Relaxed structures: Pm-3m NbIr3(100) on Pnma CaZrO3(010)

2 cells of NbIr3(100) on 1 of CaZrO3(010), with [01-1] along [001]; the film is strained by +4.9% and +1.3% in the plane and −2.0% along its normal. The learned potential PET-MAD placed the film on the substrate, for up to three pairs of terminations. DFT then relaxed up to 6 Å on each side of the interface, with the rest of the substrate held and the rest of the film rigid, and the same atoms of each slab alone.

The interface (10 Ca, 18 Ir, 6 Nb, 30 O and 10 Zr atoms), relaxed in r2SCAN+rVV10:
74
Lattice="5.572 0 0 0 5.7655 0 0 0 43.2" pbc="T T F"
O 3.321 2.58 6.739
O 5.037 5.459 6.739
Ca 2.929 0.346 6.918
Ca 5.432 3.229 6.919
O 1.045 1.763 8.259
O 1.741 4.645 8.257
Zr 0.021 0.01 8.675
Zr 2.767 2.892 8.675
O 3.823 1.065 9.098
O 4.538 3.946 9.095
O 0.596 0.247 10.717
Ca 5.514 2.579 10.723
O 2.19 3.131 10.717
Ca 2.843 5.461 10.723
O 3.882 1.151 12.247
O 4.475 4.034 12.247
Zr 0 0 12.701
Zr 2.786 2.883 12.701
O 1.096 1.732 13.155
O 1.69 4.615 13.155
Ca 2.711 0.302 14.701
O 3.383 2.644 14.701
Ca 0.075 3.185 14.701
O 4.975 5.527 14.701
O 1.096 1.732 16.246
O 1.69 4.615 16.246
Zr 0 0 16.7
Zr 2.786 2.883 16.7
O 3.882 1.151 17.155
O 4.475 4.034 17.155
O 0.597 0.239 18.7
Ca 5.497 2.581 18.7
O 2.189 3.122 18.7
Ca 2.861 5.464 18.7
O 3.879 1.15 20.233
O 4.472 4.038 20.232
Zr 2.796 2.89 20.71
Zr 5.565 5.763 20.679
O 1.104 1.721 21.137
O 1.675 4.612 21.117
Ca 2.692 0.335 22.616
O 3.441 2.618 22.701
Ca 0.088 3.151 22.698
O 4.901 5.542 22.703
O 1.645 4.532 24.005
O 1.258 1.587 24.101
Zr 0.082 0.001 24.601
Zr 2.741 2.987 24.726
O 4.763 3.737 25.038
O 3.706 0.875 25.413
Nb 5.117 3.568 27.015
Nb 2.423 0.663 27.064
Ir 5.204 0.668 27.142
Ir 2.322 3.524 27.258
Ir 3.743 2.095 28.936
Ir 0.917 5.012 28.948
Ir 3.74 5.002 28.917
Ir 0.941 2.063 28.953
Nb 2.332 0.666 30.914
Ir 5.117 0.669 30.874
Nb 5.139 3.549 30.914
Ir 2.34 3.553 30.854
Ir 0.947 2.108 32.737
Ir 3.732 2.107 32.739
Ir 0.946 4.99 32.739
Ir 3.733 4.991 32.737
Ir 5.126 0.662 34.688
Ir 2.34 3.545 34.688
Nb 2.342 0.669 34.757
Nb 5.128 3.552 34.757
Ir 0.948 2.103 36.447
Ir 3.737 2.107 36.447
Ir 0.951 4.99 36.447
Ir 3.734 4.986 36.447

The strained slab of Pm-3m NbIr3(100) alone (18 Ir and 6 Nb atoms), relaxed in r2SCAN+rVV10:
24
Lattice="5.572 0 0 0 5.7655 0 0 0 22.4" pbc="T T F"
Nb 2.329 0.652 6.561
Ir 5.116 0.651 6.568
Ir 2.33 3.533 6.568
Nb 5.115 3.535 6.561
Ir 0.936 2.093 8.351
Ir 3.723 2.092 8.351
Ir 0.937 4.975 8.351
Ir 3.722 4.976 8.351
Nb 2.329 0.653 10.344
Ir 5.115 0.651 10.275
Ir 2.329 3.534 10.275
Nb 5.115 3.536 10.344
Ir 0.936 2.094 12.153
Ir 3.721 2.093 12.155
Ir 0.935 4.976 12.155
Ir 3.722 4.976 12.153
Ir 5.116 0.648 14.103
Ir 2.33 3.531 14.103
Nb 2.332 0.655 14.172
Nb 5.118 3.537 14.172
Ir 0.937 2.088 15.863
Ir 3.726 2.092 15.863
Ir 0.94 4.975 15.863
Ir 3.723 4.971 15.863

The interface (10 Ca, 18 Ir, 6 Nb, 30 O and 10 Zr atoms), relaxed in r2SCAN+rVV10:
74
Lattice="5.572 0 0 0 5.7655 0 0 0 43.2" pbc="T T F"
O 3.847 1.101 6.608
O 4.512 3.982 6.606
Zr 5.446 0.007 7.032
Zr 2.91 2.891 7.031
O 1.19 1.575 7.387
O 1.596 4.459 7.387
Ca 2.647 0.253 8.827
Ca 0.138 3.135 8.828
O 3.409 2.646 8.944
O 4.949 5.529 8.944
O 1.104 1.714 10.467
O 1.682 4.597 10.467
Zr 2.782 2.864 10.951
Zr 0.004 5.747 10.952
O 3.882 1.151 11.395
O 4.475 4.034 11.395
O 0.597 0.239 12.941
Ca 5.497 2.581 12.941
O 2.189 3.122 12.941
Ca 2.861 5.464 12.941
O 3.882 1.151 14.486
O 4.475 4.034 14.486
Zr 0 0 14.94
Zr 2.786 2.883 14.94
O 1.096 1.732 15.394
O 1.69 4.615 15.394
Ca 2.711 0.302 16.94
O 3.383 2.644 16.94
Ca 0.075 3.185 16.94
O 4.975 5.527 16.94
O 1.096 1.732 18.485
O 1.69 4.615 18.485
Zr 0 0 18.939
Zr 2.786 2.883 18.939
O 3.882 1.151 19.394
O 4.475 4.034 19.394
O 0.587 0.237 20.929
Ca 5.506 2.587 20.948
O 2.199 3.12 20.929
Ca 2.852 5.469 20.948
O 3.868 1.139 22.563
O 4.49 4.021 22.563
Zr 0.041 0.012 22.939
Zr 2.745 2.895 22.939
O 1.037 1.79 23.257
O 1.749 4.672 23.257
Ca 2.882 0.28 24.728
Ca 5.475 3.162 24.728
O 3.134 2.682 24.998
O 5.224 5.565 24.998
Nb 2.835 2.777 27.073
Nb 5.522 5.659 27.073
Ir 0.057 2.753 27.394
Ir 2.729 5.636 27.394
Ir 1.399 1.319 29.121
Ir 4.176 1.318 29.052
Ir 1.387 4.202 29.121
Ir 4.182 4.2 29.052
Nb 2.784 2.76 31.029
Ir 5.563 2.758 30.998
Nb 0.001 5.643 31.029
Ir 2.795 5.641 30.998
Ir 1.392 1.317 32.872
Ir 4.179 1.318 32.87
Ir 1.393 4.2 32.87
Ir 4.178 4.2 32.872
Ir 0.001 2.755 34.82
Ir 2.787 5.637 34.82
Nb 2.789 2.761 34.889
Nb 0.003 5.644 34.889
Ir 1.397 1.316 36.58
Ir 4.18 1.312 36.58
Ir 1.394 4.195 36.58
Ir 4.183 4.199 36.58

The interface (10 Ca, 18 Ir, 6 Nb, 30 O and 10 Zr atoms), relaxed in r2SCAN+rVV10:
74
Lattice="5.572 0 0 0 5.7655 0 0 0 43.2" pbc="T T F"
O 3.321 2.58 6.8
O 5.037 5.459 6.8
Ca 2.929 0.346 6.978
Ca 5.432 3.229 6.979
O 1.045 1.763 8.319
O 1.741 4.645 8.317
Zr 0.021 0.01 8.735
Zr 2.767 2.892 8.735
O 3.823 1.065 9.158
O 4.538 3.946 9.155
O 0.596 0.247 10.777
Ca 5.514 2.579 10.783
O 2.19 3.131 10.777
Ca 2.843 5.461 10.783
O 3.882 1.151 12.307
O 4.475 4.034 12.307
Zr 0 0 12.761
Zr 2.786 2.883 12.761
O 1.096 1.732 13.216
O 1.69 4.615 13.216
Ca 2.711 0.302 14.761
O 3.383 2.644 14.761
Ca 0.075 3.185 14.761
O 4.975 5.527 14.761
O 1.096 1.732 16.306
O 1.69 4.615 16.306
Zr 0 0 16.761
Zr 2.786 2.883 16.761
O 3.882 1.151 17.215
O 4.475 4.034 17.215
O 0.597 0.239 18.76
Ca 5.497 2.581 18.76
O 2.189 3.122 18.76
Ca 2.861 5.464 18.76
O 3.876 1.144 20.315
O 4.482 4.027 20.314
Zr 2.774 2.878 20.751
Zr 0.012 5.76 20.751
O 1.073 1.755 21.172
O 1.713 4.638 21.171
Ca 2.746 0.265 22.751
O 3.36 2.659 22.764
Ca 0.04 3.147 22.752
O 4.998 5.542 22.764
O 1.21 1.578 24.122
O 1.577 4.461 24.121
Zr 2.716 2.877 24.725
Zr 0.07 5.759 24.725
O 3.929 1.149 25.003
O 4.43 4.031 25.003
Ir 1.387 1.226 27.145
Ir 4.147 1.227 27.053
Ir 1.399 4.109 27.145
Ir 4.211 4.111 27.053
Nb 2.789 2.696 28.838
Nb 5.569 5.579 28.838
Ir 5.502 2.653 28.891
Ir 2.856 5.536 28.891
Ir 1.392 1.234 30.825
Ir 4.175 1.232 30.841
Ir 1.394 4.118 30.825
Ir 4.183 4.114 30.841
Nb 2.785 2.679 32.645
Nb 5.571 5.562 32.645
Ir 0.001 2.675 32.71
Ir 2.787 5.557 32.71
Ir 1.392 1.231 34.649
Ir 4.177 1.234 34.648
Ir 1.391 4.117 34.648
Ir 4.178 4.114 34.649
Ir 0.003 2.672 36.444
Nb 2.786 2.679 36.426
Nb 0 5.562 36.426
Ir 2.789 5.554 36.444

The strained slab of Pm-3m NbIr3(100) alone (18 Ir and 6 Nb atoms), relaxed in r2SCAN+rVV10:
24
Lattice="5.572 0 0 0 5.7655 0 0 0 22.4" pbc="T T F"
Ir 1.392 1.254 6.541
Ir 4.178 1.254 6.541
Ir 1.392 4.136 6.541
Ir 4.178 4.136 6.541
Nb 2.785 2.696 8.206
Nb 5.571 5.579 8.206
Ir 5.571 2.694 8.333
Ir 2.785 5.577 8.333
Ir 1.392 1.252 10.252
Ir 4.178 1.254 10.252
Ir 1.392 4.136 10.252
Ir 4.178 4.135 10.252
Ir 0 2.693 12.127
Nb 2.784 2.697 12.062
Ir 2.786 5.576 12.127
Nb 5.57 5.58 12.062
Ir 1.391 1.249 14.066
Ir 4.176 1.252 14.066
Ir 1.39 4.135 14.066
Ir 4.177 4.132 14.066
Nb 2.785 2.697 15.843
Nb 5.571 5.58 15.843
Ir 0.002 2.69 15.861
Ir 2.788 5.573 15.861
